Relaxed point defects in SbNbO4 (Pnna)

Each is one defect in a periodic cell, named by the atoms that it adds and removes. Nearby atoms may have rearranged, and its site needn't be the most stable one. Unless it was free, the lattice is the bulk crystal's, which may come from another functional.

One interstitial Sb atom (Nb16O64Sb17, charge +5), loosely relaxed in r2SCAN:
97
Lattice="11.1695 0 0 5.5848 0 -9.988 0 11.8891 0" pbc="T T T"
O 7.486 3.432 -9.929
O 10.552 3.555 -9.878
O 16.018 3.587 -9.88
O 6.523 8.21 -9.844
O 12.156 8.219 -9.708
O 10.843 10.688 -9.667
O 9.113 1.127 -9.496
O 14.445 1.115 -9.549
O 5.287 10.7 -9.402
Sb 12.679 0.02 -9.067
Sb 6.103 2.615 -8.76
Nb 14.305 3.106 -8.755
Nb 15.948 8.821 -8.765
Nb 10.343 8.955 -8.847
Nb 9.3 2.897 -8.71
Sb 12.327 6.134 -8.563
Sb 6.992 5.946 -8.506
Sb 7.254 11.088 -8.502
O 8.804 4.796 -7.969
O 14.322 4.827 -7.918
O 5.086 7.005 -7.859
O 10.589 7.075 -7.94
O 8.893 9.685 -7.838
O 12.952 2.317 -7.669
O 14.605 9.407 -7.607
O 4.724 2.246 -7.455
O 7.498 2.166 -7.526
O 6.138 4.39 -7.452
O 6.389 9.495 -7.486
O 11.729 9.473 -7.308
O 10.229 2.32 -7.18
O 11.534 4.836 -7.105
O 13.363 7.064 -7.074
O 7.853 6.998 -7.027
Sb 9.652 5.932 -6.527
Sb 3.913 6.12 -6.478
Nb 11.898 3.135 -6.187
Nb 13.132 9.004 -6.221
Nb 7.696 8.865 -6.083
Sb 4.311 0.006 -5.964
Sb 9.987 0.195 -6.009
Nb 6.393 3.03 -5.913
O 7.965 10.751 -5.47
O 11.728 1.184 -5.366
O 13.614 10.769 -5.438
O 6.12 1.16 -5.299
O 9.424 8.338 -5.323
O 13.378 3.622 -5.168
O 7.846 3.803 -5.152
O 3.75 8.156 -5.235
O 4.978 3.713 -4.858
O 10.552 3.63 -4.809
O 6.548 8.272 -4.779
O 12.177 8.233 -4.708
O 3.334 1.138 -4.626
O 8.898 1.188 -4.624
O 5.224 10.739 -4.573
O 10.813 10.82 -4.588
Sb 12.747 0.072 -4.015
Sb 7.187 11.875 -4.006
Nb 4.734 8.962 -3.801
Nb 10.386 9.097 -3.772
Nb 3.525 3.08 -3.732
Nb 9.132 3.088 -3.665
Sb 12.334 6.267 -3.662
Sb 6.807 6.032 -3.449
O 10.596 7.113 -2.957
O 3.222 4.752 -2.887
O 8.791 4.817 -2.856
O 5.04 7.062 -2.914
O 1.866 2.286 -2.77
O 7.394 2.382 -2.831
O 3.39 9.541 -2.688
O 8.954 9.498 -2.69
O 11.772 9.545 -2.365
O 4.614 2.284 -2.348
O 10.243 2.298 -2.299
O 6.181 9.462 -2.33
O 11.631 4.865 -2.179
O 2.261 7.084 -2.183
O 5.95 4.796 -2.105
O 7.823 7.064 -2.036
Nb 11.854 3.116 -1.606
Sb 4.001 6.044 -1.518
Sb 9.599 6.14 -1.473
Nb 6.242 2.957 -1.436
Nb 1.974 8.924 -1.246
Nb 7.548 8.983 -1.2
Sb 4.273 0.038 -0.971
Sb 10.024 0.032 -0.796
O 6.158 1.069 -0.539
O 8.073 10.71 -0.379
O 3.772 8.2 -0.285
O 9.367 8.212 -0.262
O 2.427 10.633 -0.319
O 0.474 1.262 -0.188
O 7.674 3.611 -0.23

One interstitial Sb atom (Nb16O64Sb17, charge +3), loosely relaxed in r2SCAN:
97
Lattice="11.1695 0 0 5.5848 0 -9.988 0 11.8891 0" pbc="T T T"
O 10.558 3.512 -9.842
O 6.5 8.138 -9.809
O 16.24 3.225 -9.672
O 12.169 8.182 -9.747
O 10.826 10.677 -9.661
O 16.24 10.692 -9.721
O 14.53 1.065 -9.568
O 9.173 1.011 -9.364
Sb 12.781 0.079 -9.021
Nb 10.486 8.917 -8.935
Sb 6.071 1.635 -8.824
Nb 15.933 9.016 -8.85
Nb 9.225 2.933 -8.714
Nb 14.501 3.143 -8.687
Sb 12.398 6.128 -8.559
Sb 6.734 6.059 -8.486
Sb 7.758 11.031 -8.273
O 8.78 4.784 -8.033
O 14.412 4.891 -7.953
O 10.627 7.04 -7.983
O 5.064 7.154 -7.815
O 13.029 2.325 -7.697
O 9.043 9.561 -7.738
O 14.624 9.513 -7.609
O 6.451 9.611 -7.583
O 7.431 2.433 -7.506
O 11.776 9.474 -7.355
O 4.686 2.382 -7.292
O 10.207 2.304 -7.168
O 11.566 4.833 -7.136
O 7.855 7.06 -7.141
O 13.386 7.104 -7.096
O 5.964 4.892 -7.005
Sb 9.617 5.922 -6.63
Sb 3.969 6.182 -6.431
Nb 11.966 3.147 -6.231
Nb 13.156 9.04 -6.215
Nb 6.281 3.214 -6.106
Nb 7.671 8.834 -6.068
Sb 10.063 0.278 -6.043
Sb 4.362 0.094 -5.946
O 7.895 10.726 -5.503
O 6.096 1.182 -5.35
O 11.766 1.191 -5.373
O 13.578 10.801 -5.421
O 13.401 3.637 -5.194
O 3.727 8.204 -5.237
O 9.329 8.292 -5.227
O 7.738 3.804 -5.106
O 10.574 3.643 -4.847
O 6.452 8.24 -4.841
O 8.911 1.21 -4.678
O 4.944 3.693 -4.738
O 12.126 8.301 -4.74
O 3.353 1.149 -4.566
O 5.168 10.752 -4.559
O 10.74 10.827 -4.569
Sb 7.193 0.08 -4.072
Sb 12.797 0.132 -3.972
Nb 9.105 3.15 -3.768
Nb 4.704 8.991 -3.777
Nb 10.455 9.088 -3.8
Nb 3.553 3.087 -3.637
Sb 6.792 6.005 -3.468
Sb 12.316 6.095 -3.481
O 1.761 2.317 -2.924
O 8.754 4.902 -2.944
O 4.991 7.055 -2.91
O 10.609 7.11 -2.881
O 7.378 2.358 -2.809
O 3.123 4.768 -2.805
O 3.347 9.527 -2.656
O 8.997 9.481 -2.644
O 6.177 9.432 -2.37
O 10.083 2.509 -2.273
O 11.766 9.57 -2.329
O 4.588 2.297 -2.236
O 5.98 4.792 -2.082
O 2.233 7.076 -2.096
O 7.794 7.054 -2.058
O 11.582 4.854 -2.031
Nb 11.865 2.99 -1.529
Sb 3.975 6.097 -1.465
Sb 9.559 6.107 -1.476
Nb 6.341 3.005 -1.38
Nb 7.601 8.993 -1.278
Nb 1.947 8.949 -1.184
Sb 9.853 0.012 -1.119
Sb 4.366 0.121 -0.943
O 11.592 1.037 -0.897
O 6.195 1.079 -0.494
O 7.936 10.702 -0.408
O 3.775 8.177 -0.299
O 7.79 3.564 -0.218
O 9.318 8.178 -0.228
O 2.44 10.568 -0.203
O 1.969 3.011 -0.027

One interstitial Sb atom (Nb16O64Sb17, charge +4, atomic moments summing to 0.8 μB), loosely relaxed in r2SCAN:
97
Lattice="11.1695 0 0 5.5848 0 -9.988 0 11.8891 0" pbc="T T T"
O 7.518 3.05 -9.961
O 10.544 3.518 -9.868
O 6.496 8.146 -9.825
O 16.226 3.296 -9.723
O 12.151 8.203 -9.729
O 10.854 10.668 -9.661
O 14.527 1.072 -9.579
O 16.306 10.699 -9.608
O 9.131 0.992 -9.324
Sb 12.772 0.068 -9.029
Sb 6.169 1.819 -8.86
Nb 10.438 8.929 -8.901
Nb 15.907 8.969 -8.828
Nb 9.262 2.935 -8.696
Nb 14.474 3.138 -8.743
Sb 6.762 6.048 -8.481
Sb 12.384 6.128 -8.549
Sb 7.564 11.036 -8.381
O 8.781 4.773 -8.011
O 10.614 7.042 -7.978
O 14.418 4.86 -7.942
O 5.061 7.129 -7.826
O 8.971 9.688 -7.792
O 13.083 2.315 -7.661
O 14.574 9.469 -7.621
O 6.407 9.571 -7.564
O 7.483 2.38 -7.478
O 4.795 2.317 -7.393
O 11.724 9.451 -7.299
O 10.251 2.315 -7.18
O 11.563 4.824 -7.134
O 7.869 7.075 -7.144
O 13.376 7.076 -7.071
O 5.991 4.859 -7.018
Sb 9.617 5.924 -6.613
Sb 3.967 6.152 -6.435
Nb 11.977 3.134 -6.229
Nb 13.137 9.019 -6.2
Nb 6.292 3.208 -6.062
Nb 7.677 8.861 -6.08
Sb 10.041 0.257 -6.04
Sb 4.365 0.086 -5.941
O 7.895 10.763 -5.533
O 11.759 1.186 -5.376
O 13.574 10.772 -5.416
O 6.088 1.189 -5.33
O 9.36 8.326 -5.28
O 13.39 3.644 -5.165
O 3.729 8.194 -5.235
O 7.777 3.79 -5.121
O 10.584 3.641 -4.838
O 4.921 3.674 -4.786
O 6.486 8.264 -4.83
O 8.916 1.212 -4.663
O 12.137 8.247 -4.695
O 3.335 1.138 -4.577
O 5.182 10.75 -4.559
O 10.749 10.825 -4.581
Sb 7.191 0.073 -4.066
Sb 12.78 0.107 -3.986
Nb 9.126 3.145 -3.761
Nb 4.704 8.99 -3.786
Nb 10.416 9.099 -3.794
Nb 3.525 3.075 -3.645
Sb 12.304 6.199 -3.567
Sb 6.794 6.012 -3.464
O 1.781 2.304 -2.866
O 8.769 4.88 -2.923
O 5.009 7.057 -2.918
O 10.587 7.118 -2.905
O 7.404 2.358 -2.802
O 3.173 4.749 -2.804
O 3.354 9.533 -2.663
O 8.965 9.475 -2.667
O 6.165 9.445 -2.354
O 4.611 2.286 -2.272
O 10.146 2.455 -2.283
O 11.749 9.57 -2.335
O 5.978 4.789 -2.088
O 11.624 4.892 -2.062
O 2.248 7.087 -2.14
O 7.79 7.056 -2.047
Nb 11.844 3.079 -1.563
Sb 3.989 6.079 -1.485
Sb 9.555 6.133 -1.469
Nb 6.312 2.978 -1.412
Nb 7.564 8.991 -1.255
Nb 1.939 8.927 -1.214
Sb 9.9 11.863 -1.04
Sb 4.328 0.091 -0.908
O 0.454 1.047 -0.745
O 6.18 1.081 -0.483
O 7.986 10.699 -0.399
O 3.756 8.195 -0.272
O 9.327 8.181 -0.255
O 2.429 10.587 -0.264
O 7.766 3.577 -0.216

One interstitial Sb atom (Nb16O64Sb17, charge +2, atomic moments summing to 0.9 μB), loosely relaxed in r2SCAN:
97
Lattice="11.1695 0 0 5.5848 0 -9.988 0 11.8891 0" pbc="T T T"
O 10.547 3.504 -9.85
O 6.499 8.14 -9.807
O 12.169 8.193 -9.753
O 16.259 3.221 -9.676
O 10.814 10.675 -9.664
O 16.221 10.692 -9.731
O 14.53 1.069 -9.561
O 9.171 0.993 -9.363
Sb 12.779 0.1 -9.011
Nb 10.489 8.914 -8.935
Nb 15.939 9.023 -8.852
Sb 6.092 1.649 -8.83
Nb 9.211 2.927 -8.717
Nb 14.503 3.143 -8.672
Sb 6.739 6.065 -8.484
Sb 12.405 6.104 -8.547
Sb 7.775 11.051 -8.27
O 8.781 4.79 -8.038
O 10.63 7.046 -7.977
O 14.4 4.909 -7.944
O 5.066 7.159 -7.816
O 12.988 2.323 -7.717
O 9.045 9.56 -7.736
O 14.63 9.514 -7.606
O 6.453 9.626 -7.586
O 7.45 2.432 -7.497
O 11.78 9.483 -7.356
O 4.702 2.368 -7.281
O 10.201 2.286 -7.174
O 11.547 4.848 -7.132
O 7.854 7.066 -7.143
O 13.387 7.106 -7.093
O 5.954 4.9 -7.011
Sb 9.634 5.909 -6.63
Sb 3.973 6.173 -6.437
Nb 11.956 3.128 -6.227
Nb 13.159 9.038 -6.217
Nb 6.263 3.216 -6.109
Nb 7.669 8.839 -6.074
Sb 10.062 0.269 -6.048
Sb 4.376 0.097 -5.949
O 7.89 10.722 -5.493
O 11.773 1.16 -5.387
O 13.582 10.795 -5.423
O 6.102 1.18 -5.343
O 13.419 3.653 -5.211
O 3.721 8.214 -5.225
O 9.324 8.295 -5.219
O 7.745 3.808 -5.117
O 6.443 8.247 -4.854
O 10.586 3.587 -4.819
O 8.913 1.196 -4.681
O 4.961 3.71 -4.728
O 12.123 8.305 -4.745
O 3.35 1.149 -4.583
O 5.164 10.756 -4.551
O 10.741 10.823 -4.562
Sb 7.198 0.091 -4.056
Sb 12.801 0.126 -3.978
Nb 9.066 3.139 -3.775
Nb 4.707 8.994 -3.773
Nb 10.455 9.081 -3.798
Nb 3.54 3.089 -3.658
Sb 6.803 6.001 -3.464
Sb 12.331 6.084 -3.477
O 1.753 2.318 -2.932
O 8.745 4.906 -2.939
O 4.994 7.064 -2.91
O 10.613 7.11 -2.88
O 7.393 2.32 -2.809
O 3.112 4.788 -2.821
O 3.357 9.535 -2.643
O 9.009 9.488 -2.634
O 6.189 9.436 -2.375
O 4.583 2.296 -2.267
O 10.078 2.508 -2.254
O 11.776 9.568 -2.33
O 5.968 4.812 -2.08
O 2.237 7.08 -2.096
O 7.801 7.062 -2.059
O 11.583 4.862 -2.027
Nb 11.839 2.983 -1.543
Sb 3.986 6.082 -1.477
Sb 9.562 6.102 -1.479
Nb 6.339 3.013 -1.368
Nb 7.607 9.001 -1.269
Nb 1.953 8.949 -1.182
Sb 9.847 0.032 -1.122
Sb 4.372 0.127 -0.95
O 11.598 1.021 -0.9
O 6.19 1.075 -0.493
O 7.926 10.712 -0.405
O 3.772 8.178 -0.292
O 7.769 3.56 -0.21
O 9.318 8.183 -0.223
O 2.428 10.569 -0.197
O 1.972 2.991 -0.031

O in place of one Nb atom (Nb15O65Sb16, charge +1), loosely relaxed in r2SCAN:
96
Lattice="11.1695 0 0 5.5848 0 -9.988 0 11.8891 0" pbc="T T T"
O 16.03 3.379 -9.718
O 6.72 7.786 -9.688
O 12.202 8.169 -9.724
O 16.405 10.575 -9.692
O 8.969 1.043 -9.6
O 10.823 10.693 -9.607
O 14.536 0.992 -9.461
O 10.911 3.613 -9.307
Sb 12.702 11.862 -9.012
Sb 7.288 0.36 -8.864
Nb 15.986 8.895 -8.866
Nb 10.389 8.938 -8.793
O 9.846 3.099 -8.731
Nb 14.658 2.91 -8.6
Sb 6.874 6.037 -8.584
Sb 12.365 6.016 -8.424
O 8.658 5.259 -8.28
O 5.034 6.862 -8.121
O 7.206 2.131 -7.776
O 14.266 4.726 -7.832
O 10.677 7.097 -7.816
O 14.622 9.384 -7.751
O 12.885 2.23 -7.693
O 9.035 9.471 -7.642
O 10.051 2.64 -7.507
O 6.188 9.38 -7.38
O 11.856 9.491 -7.375
O 6.017 4.761 -7.242
O 4.489 2.269 -7.081
O 13.466 7.024 -7.07
O 11.559 4.839 -6.982
O 7.682 7.104 -7.024
Sb 4.075 5.951 -6.586
Sb 9.441 6.016 -6.612
Nb 6.363 3.006 -6.361
Nb 12.018 3.076 -6.234
Nb 7.551 8.969 -6.199
Nb 13.201 8.962 -6.208
Sb 9.861 0.02 -5.943
Sb 4.383 0.143 -5.928
O 11.67 1.117 -5.455
O 8.016 10.797 -5.441
O 13.572 10.765 -5.419
O 6.128 1.111 -5.333
O 9.346 8.233 -5.26
O 7.747 3.484 -5.215
O 3.812 8.283 -5.246
O 10.462 3.437 -4.99
O 13.324 3.532 -5.044
O 4.979 3.548 -4.789
O 12.176 8.299 -4.776
O 6.578 8.33 -4.71
O 10.796 10.741 -4.624
O 3.31 1.135 -4.498
O 8.934 1.077 -4.511
O 5.2 10.773 -4.507
Sb 12.681 0.042 -4.065
Sb 7.143 0.026 -3.963
Nb 10.345 8.924 -3.814
Nb 4.804 8.956 -3.786
Nb 9.163 3.049 -3.73
Nb 3.634 3.055 -3.613
Sb 12.467 6.045 -3.608
Sb 6.757 5.938 -3.47
O 8.705 4.821 -3.02
O 3.196 4.871 -2.987
O 10.629 7.057 -2.989
O 5.04 7.042 -2.876
O 7.462 2.25 -2.754
O 8.986 9.484 -2.7
O 3.382 9.403 -2.627
O 11.433 4.741 -2.488
O 1.975 2.519 -2.296
O 11.772 9.415 -2.267
O 6.193 9.465 -2.285
O 10.244 2.451 -2.242
O 4.637 2.378 -2.138
O 2.248 7.024 -2.121
O 7.824 7.029 -2.131
O 6.035 4.736 -2.028
Sb 9.568 6.088 -1.572
Sb 3.951 6.065 -1.467
Nb 6.451 2.92 -1.352
Nb 11.817 3.292 -1.255
Nb 7.586 8.945 -1.185
Nb 2.029 8.953 -1.19
Sb 4.282 11.869 -0.982
Sb 10.069 0.094 -0.919
O 6.132 1.085 -0.413
O 9.425 8.121 -0.371
O 2.487 10.627 -0.405
O 8.002 10.691 -0.408
O 0.558 1.159 -0.328
O 3.836 8.129 -0.245
O 7.753 3.456 -0.129
O 1.337 4.811 -0.126

O in place of one Nb atom (Nb15O65Sb16, charge +3), loosely relaxed in r2SCAN:
96
Lattice="11.1695 0 0 5.5848 0 -9.988 0 11.8891 0" pbc="T T T"
O 12.206 8.219 -9.836
O 6.72 7.708 -9.731
O 10.851 10.673 -9.72
O 14.357 1.149 -9.646
O 16.371 10.902 -9.477
O 8.773 0.679 -9.212
O 10.595 3.434 -9.244
Sb 12.591 11.861 -9.055
Sb 6.971 11.836 -8.941
Nb 5.044 8.911 -8.765
Nb 10.509 8.923 -8.757
Nb 14.582 2.969 -8.733
O 9.61 2.922 -8.593
Sb 6.953 5.978 -8.578
Sb 12.507 5.986 -8.441
O 8.745 5.253 -8.266
O 5.174 6.911 -8.039
O 14.276 4.793 -7.866
O 10.807 7.166 -7.761
O 6.737 10.12 -7.774
O 12.851 2.323 -7.709
O 12.181 9.596 -7.586
O 6.916 1.343 -7.542
O 9.383 9.691 -7.458
O 9.902 2.511 -7.368
O 15.085 9.322 -7.387
O 4.472 2.373 -7.308
O 6.052 4.684 -7.289
O 7.761 7.273 -7.22
O 11.472 4.835 -7.068
O 13.569 7.047 -7.083
Sb 9.616 5.983 -6.651
Sb 4.229 5.851 -6.588
Nb 6.291 2.784 -6.34
Nb 13.265 8.895 -6.253
Nb 7.726 9.014 -6.291
Nb 11.965 3.045 -6.23
Sb 9.752 0.002 -5.973
Sb 4.248 0.01 -5.863
O 11.619 1.171 -5.447
O 13.595 10.767 -5.39
O 7.974 10.859 -5.41
O 7.701 3.358 -5.29
O 9.194 8.353 -5.169
O 5.941 1.15 -5.119
O 13.252 3.612 -5.061
O 6.365 8.514 -5.116
O 4.928 3.532 -4.973
O 10.401 3.575 -5.005
O 3.624 8.201 -4.954
O 12.056 8.331 -4.958
O 10.787 10.754 -4.666
O 8.9 1.073 -4.475
O 3.201 1.163 -4.532
O 5.11 10.787 -4.423
Sb 12.57 0.025 -4.079
Sb 7.048 11.875 -3.906
Nb 9.189 2.957 -3.759
Nb 4.827 8.912 -3.753
Nb 10.409 8.929 -3.775
Nb 3.611 3.007 -3.729
Sb 12.527 5.97 -3.625
Sb 6.92 5.932 -3.427
O 3.239 4.877 -3.079
O 10.647 7.039 -3.082
O 8.707 4.756 -2.933
O 5.163 7.071 -2.853
O 7.51 2.257 -2.631
O 9.133 9.571 -2.615
O 6.386 9.477 -2.459
O 10.355 2.391 -2.369
O 11.45 4.784 -2.385
O 3.544 9.475 -2.412
O 1.994 2.572 -2.347
O 11.865 9.354 -2.331
O 4.621 2.474 -2.237
O 2.317 6.999 -2.161
O 5.969 4.767 -2.084
O 7.961 7.059 -2.101
Sb 4.102 5.916 -1.568
Sb 9.754 5.943 -1.633
Nb 6.39 2.884 -1.329
Nb 0.691 3.183 -1.184
Nb 2.119 8.818 -1.25
Nb 7.66 8.954 -1.233
Sb 9.903 0.118 -0.956
Sb 4.069 11.853 -0.837
O 5.949 1.134 -0.392
O 8.009 10.78 -0.445
O 0.498 1.22 -0.267
O 2.214 10.582 -0.324
O 9.506 8.491 -0.152
O 3.772 8.197 -0.053
O 10.194 3.58 -0.027
O 7.475 3.663 -0.038
O 1.419 4.623 -0.035

O in place of one Nb atom (Nb15O65Sb16, charge -1, atomic moments summing to 1.7 μB), loosely relaxed in r2SCAN:
96
Lattice="11.1695 0 0 5.5848 0 -9.988 0 11.8891 0" pbc="T T T"
O 16.081 3.547 -9.847
O 6.536 8.369 -9.773
O 12.162 8.274 -9.741
O 8.854 1.015 -9.646
O 14.477 1.123 -9.566
O 10.794 10.735 -9.589
O 10.944 3.704 -9.393
O 16.403 10.864 -9.445
Sb 12.705 0.09 -9.006
Sb 7.184 0.195 -9.04
O 9.966 2.947 -8.819
Nb 10.357 8.949 -8.796
Nb 14.728 3.05 -8.676
Sb 7.171 5.576 -8.654
Nb 15.978 8.903 -8.723
Sb 12.351 5.998 -8.442
O 14.307 4.841 -7.924
O 8.814 4.887 -7.871
O 4.915 7.123 -7.906
O 10.629 7.084 -7.873
O 12.955 2.344 -7.776
O 7.135 1.784 -7.727
O 10.253 2.474 -7.59
O 9.015 9.526 -7.645
O 14.584 9.532 -7.604
O 6.06 4.6 -7.302
O 11.787 9.505 -7.313
O 6.212 9.559 -7.291
O 4.486 2.28 -7.207
O 11.587 4.875 -6.959
O 7.834 7.068 -7.022
O 13.386 7.053 -7.032
Sb 9.579 6.01 -6.474
Sb 3.994 6.085 -6.536
Nb 6.362 2.904 -6.369
Nb 12.014 3.057 -6.285
Nb 7.562 8.848 -6.238
Nb 13.167 8.999 -6.198
Sb 4.338 0.064 -5.954
Sb 9.785 11.848 -5.983
O 11.694 1.135 -5.514
O 8.022 10.745 -5.417
O 13.567 10.769 -5.363
O 6.065 1.054 -5.322
O 7.755 3.428 -5.273
O 13.379 3.564 -5.162
O 3.779 8.2 -5.228
O 9.38 8.31 -5.23
O 10.487 3.467 -4.958
O 5.011 3.473 -4.854
O 6.578 8.231 -4.727
O 12.178 8.257 -4.725
O 5.212 10.718 -4.57
O 10.785 10.769 -4.633
O 8.898 1.049 -4.535
O 3.325 1.112 -4.531
Sb 12.653 0.12 -4.055
Sb 7.105 11.853 -3.99
Nb 4.795 8.935 -3.794
Nb 10.38 8.98 -3.793
Nb 3.623 3.036 -3.686
Nb 9.157 2.979 -3.743
Sb 6.789 5.997 -3.453
Sb 12.375 6.06 -3.537
O 8.744 4.807 -2.988
O 3.205 4.858 -2.994
O 5.037 7.045 -2.868
O 10.619 7.074 -2.927
O 7.376 2.318 -2.76
O 1.854 2.406 -2.691
O 3.447 9.479 -2.654
O 9.015 9.524 -2.66
O 11.812 9.561 -2.375
O 10.187 2.367 -2.312
O 6.234 9.483 -2.347
O 4.572 2.447 -2.152
O 11.473 4.838 -2.16
O 2.223 7.041 -2.095
O 7.838 7.052 -2.092
O 5.959 4.818 -2.007
Sb 9.622 5.946 -1.56
Sb 3.983 5.989 -1.51
Nb 6.412 2.983 -1.309
Nb 0.807 3.078 -1.262
Nb 1.972 8.96 -1.219
Nb 7.599 8.966 -1.189
Sb 4.276 0.001 -0.978
Sb 9.941 0.034 -0.915
O 2.425 10.725 -0.457
O 6.097 1.143 -0.403
O 0.532 1.162 -0.422
O 7.985 10.79 -0.425
O 7.813 3.565 -0.234
O 3.762 8.221 -0.234
O 9.374 8.358 -0.239
O 1.97 3.899 -0.105

O in place of one Nb atom (Nb15O65Sb16, charge -3), loosely relaxed in r2SCAN:
96
Lattice="11.1695 0 0 5.5848 0 -9.988 0 11.8891 0" pbc="T T T"
O 15.885 3.594 -9.957
O 7.391 3.903 -9.957
O 8.91 1.191 -9.849
O 12.188 8.314 -9.722
O 6.585 8.433 -9.705
O 14.448 1.128 -9.593
O 10.77 10.778 -9.577
O 16.258 10.785 -9.432
O 9.857 2.656 -9.17
Sb 12.682 0.094 -9.044
Sb 7.312 0.363 -8.886
Nb 15.963 8.908 -8.761
Nb 10.362 8.968 -8.78
Nb 14.663 3.022 -8.685
Sb 7.182 5.565 -8.681
Sb 12.405 6.029 -8.477
O 4.857 7.074 -7.999
O 14.287 4.827 -7.909
O 8.827 4.88 -7.879
O 10.635 7.081 -7.919
O 7.279 2.086 -7.755
O 12.948 2.259 -7.73
O 8.946 9.443 -7.705
O 14.528 9.469 -7.624
O 4.557 2.316 -7.296
O 6.022 4.701 -7.272
O 11.753 9.481 -7.27
O 11.566 4.768 -7.166
O 6.121 9.446 -7.212
O 13.361 7.012 -6.994
O 7.845 7.064 -6.935
O 10.27 2.094 -6.827
Sb 4.061 6.035 -6.575
Sb 9.56 6.056 -6.496
Nb 6.415 2.98 -6.355
Nb 11.867 3.021 -6.352
Nb 7.56 8.907 -6.194
Nb 13.176 8.962 -6.2
Sb 4.357 0.066 -5.955
Sb 10.109 0.228 -6.017
O 6.136 1.083 -5.409
O 7.962 10.699 -5.405
O 13.617 10.727 -5.357
O 11.84 1.082 -5.262
O 7.799 3.49 -5.226
O 3.799 8.202 -5.248
O 9.429 8.339 -5.233
O 13.314 3.459 -5.113
O 4.984 3.544 -4.917
O 10.605 3.707 -4.77
O 6.595 8.188 -4.67
O 12.199 8.241 -4.691
O 8.976 1.092 -4.57
O 5.212 10.739 -4.581
O 3.393 1.082 -4.524
O 10.926 10.795 -4.452
Sb 7.21 0.023 -4.051
Sb 12.772 11.862 -3.919
Nb 3.569 3.065 -3.795
Nb 4.806 8.955 -3.83
Nb 10.4 9.032 -3.789
Nb 9.234 3.04 -3.735
Sb 6.783 6.049 -3.473
Sb 12.352 6.088 -3.511
O 3.218 4.848 -2.966
O 8.74 4.788 -2.887
O 5.025 7.05 -2.898
O 10.602 7.076 -2.921
O 7.472 2.3 -2.763
O 3.431 9.461 -2.701
O 8.997 9.54 -2.669
O 1.915 2.414 -2.55
O 4.662 2.312 -2.358
O 10.256 2.327 -2.322
O 6.197 9.486 -2.323
O 11.802 9.494 -2.287
O 5.943 4.821 -2.054
O 11.477 4.868 -2.1
O 2.219 7.063 -2.068
O 7.809 7.065 -2.083
Sb 3.975 6.02 -1.519
Sb 9.654 5.958 -1.517
Nb 6.375 2.972 -1.42
Nb 0.754 3.044 -1.238
Nb 2.026 9.03 -1.156
Nb 7.598 8.965 -1.211
Sb 4.344 11.868 -1.096
Sb 9.951 0 -0.883
O 6.122 1.119 -0.475
O 2.521 10.814 -0.531
O 7.98 10.805 -0.462
O 0.515 1.192 -0.289
O 3.815 8.247 -0.265
O 9.368 8.322 -0.277
O 4.625 3.474 -0.074
O 7.533 3.556 -0.067

O in place of one Nb atom (Nb15O65Sb16, charge -5), loosely relaxed in r2SCAN:
96
Lattice="11.1695 0 0 5.5848 0 -9.988 0 11.8891 0" pbc="T T T"
O 12.939 3.665 -9.845
O 7.242 3.881 -9.754
O 8.977 8.356 -9.76
O 14.511 8.375 -9.776
O 8.79 1.152 -9.71
O 14.29 1.178 -9.676
O 10.621 10.806 -9.535
O 16.008 10.788 -9.468
Sb 12.373 0.007 -8.998
Sb 7.221 0.404 -8.824
Nb 14.642 2.941 -8.84
Nb 10.371 8.892 -8.676
Nb 15.938 8.951 -8.692
Sb 7.335 5.653 -8.626
Sb 12.643 5.892 -8.435
O 10.724 2.932 -8.054
O 14.465 4.875 -7.977
O 8.953 4.87 -7.862
O 5.088 7.133 -7.944
O 10.776 7.115 -7.852
O 4.886 2.449 -7.75
O 6.505 9.531 -7.654
O 12.124 9.595 -7.668
O 10.731 1.558 -7.61
O 7.513 2.054 -7.507
O 13.333 2.383 -7.409
O 6.126 4.808 -7.207
O 9.36 9.571 -7.215
O 14.915 9.601 -7.163
O 13.548 7.092 -7.076
O 11.746 4.928 -6.956
O 8.027 7.091 -6.99
Sb 4.38 5.894 -6.618
Sb 9.858 5.889 -6.47
Nb 11.765 2.847 -6.36
Nb 6.37 2.902 -6.311
Nb 7.597 8.849 -6.315
Nb 13.169 8.865 -6.277
Sb 3.983 11.797 -5.983
Sb 9.659 11.813 -5.868
O 5.911 1.108 -5.445
O 7.814 10.763 -5.355
O 11.535 1.058 -5.291
O 10.159 3.483 -5.257
O 4.622 3.555 -5.292
O 13.403 10.751 -5.341
O 6.258 8.312 -5.113
O 11.809 8.341 -5.099
O 7.483 3.611 -4.991
O 12.986 3.522 -4.87
O 3.414 8.263 -4.837
O 9.018 8.361 -4.763
O 5.014 10.746 -4.609
O 3.131 1.071 -4.546
O 8.725 1.087 -4.508
O 10.628 10.767 -4.444
Sb 6.775 11.85 -4.028
Nb 3.476 2.978 -3.895
Sb 12.457 11.848 -3.921
Nb 9.094 2.911 -3.703
Nb 4.805 8.821 -3.729
Sb 7.137 6.019 -3.558
Nb 10.39 8.857 -3.639
Sb 12.703 5.978 -3.461
O 3.334 4.869 -2.973
O 8.955 4.868 -2.959
O 5.282 7.039 -3.043
O 10.799 7.063 -2.893
O 4.857 2.345 -2.725
O 6.551 9.588 -2.721
O 12.163 9.582 -2.719
O 10.491 2.402 -2.589
O 7.603 2.494 -2.49
O 2.113 2.456 -2.33
O 3.81 9.451 -2.262
O 6.186 4.88 -2.247
O 9.378 9.569 -2.175
O 11.686 4.85 -2.118
O 7.948 7.126 -2.103
O 2.319 7.108 -2.05
Sb 4.442 5.74 -1.499
Sb 9.95 5.767 -1.473
Nb 7.572 8.892 -1.283
Nb 6.157 2.96 -1.192
Nb 1.992 8.932 -1.244
Nb 0.792 2.965 -1.131
Sb 4.015 11.827 -1.023
Sb 9.615 11.761 -0.942
O 4.623 3.907 -0.618
O 2.304 10.778 -0.507
O 7.773 10.834 -0.503
O 5.95 1.15 -0.424
O 10.093 3.74 -0.335
O 0.43 1.25 -0.224
O 0.576 8.424 -0.144
O 6.197 8.362 -0.126
